Relaxed structures: Ge2CO2

One point defect at a time was put into Ge2CO2: C vacancy; O vacancy; Ge vacancy. The perfect cell has 25 atoms. Its lattice was held, and the atoms relaxed.

A neutral C vacancy in Ge2CO2 (I-4m2), 25-atom cell, relaxed in PBE+D3(BJ) (GPAW):
{"group": "I-4", "cell": {"a": 7.019, "c": 12.439}, "sites": [["C", "8g", 0.1245, 0.1924, 0.2489], ["Ge", "4e", 0, 0, 0.3431], ["Ge", "8g", 0.0865, 0.6711, 0.8553], ["Ge", "8g", 0.0904, 0.7093, 0.1597], ["O", "4f", 0, 0.5, 0.0872], ["O", "8g", 0.1008, 0.1898, 0.923], ["O", "8g", 0.1085, 0.1893, 0.5775]]}

A neutral O vacancy in Ge2CO2 (I-4m2), 25-atom cell, relaxed in PBE+D3(BJ) (GPAW):
24
Lattice="3.1391 6.2782 0 6.2782 -3.1391 0 1.5696 -4.7087 -6.2193" pbc="T T T"
C 3.155 -3.132 -6.218
C 6.27 -3.13 -6.215
C 9.425 -3.148 -6.215
C 6.262 -0.007 -6.218
Ge 7.853 -6.265 -5.088
Ge 7.848 -3.139 -5.073
Ge 7.842 -0.013 -5.088
Ge 4.713 -3.145 -5.049
Ge 4.704 0.006 -5.049
O 4.723 -4.734 -4.115
O 7.819 -4.713 -4.117
O 4.709 -1.57 -4.106
O 7.877 -1.565 -4.117
O 4.694 1.594 -4.115
O 6.277 -3.186 -2.088
O 3.14 0.047 -2.088
O 6.298 -0.006 -2.074
O 6.259 3.145 -2.074
Ge 4.724 0.006 -1.15
Ge 7.938 0.002 -1.204
Ge 4.619 3.138 -1.204
Ge 7.833 3.133 -1.15
Ge 1.57 0 -1.143
C 4.709 -1.57 -0.012

A neutral Ge vacancy in Ge2CO2 (I-4m2), 25-atom cell, spin-polarized, relaxed in PBE+D3(BJ) (GPAW):
24
Lattice="3.1391 6.2782 0 6.2782 -3.1391 0 1.5696 -4.7087 -6.2193" pbc="T T T"
C 9.433 -3.851 -6.035
C 3.124 -2.427 -6.035
Ge 7.848 0 -5.087
Ge 7.791 -6.187 -5.023
Ge 7.825 -3.239 -5.035
Ge 4.731 -3.039 -5.035
Ge 4.765 -0.092 -5.023
O 4.709 1.57 -4.283
O 4.638 -4.66 -4.21
O 7.918 -1.618 -4.21
O 7.547 -4.703 -3.967
O 5.01 -1.575 -3.967
O 5.966 0.014 -2.349
O 3.452 3.125 -2.349
O 3.009 0.135 -2.082
O 6.408 3.005 -2.082
O 6.278 -3.139 -2.016
Ge 4.607 -0.065 -1.208
Ge 4.81 3.204 -1.208
Ge 1.522 0.346 -1.087
Ge 7.896 2.793 -1.087
C 4.701 -1.694 -0.029
C 4.709 1.57 -0.042
C 4.716 4.833 -0.029
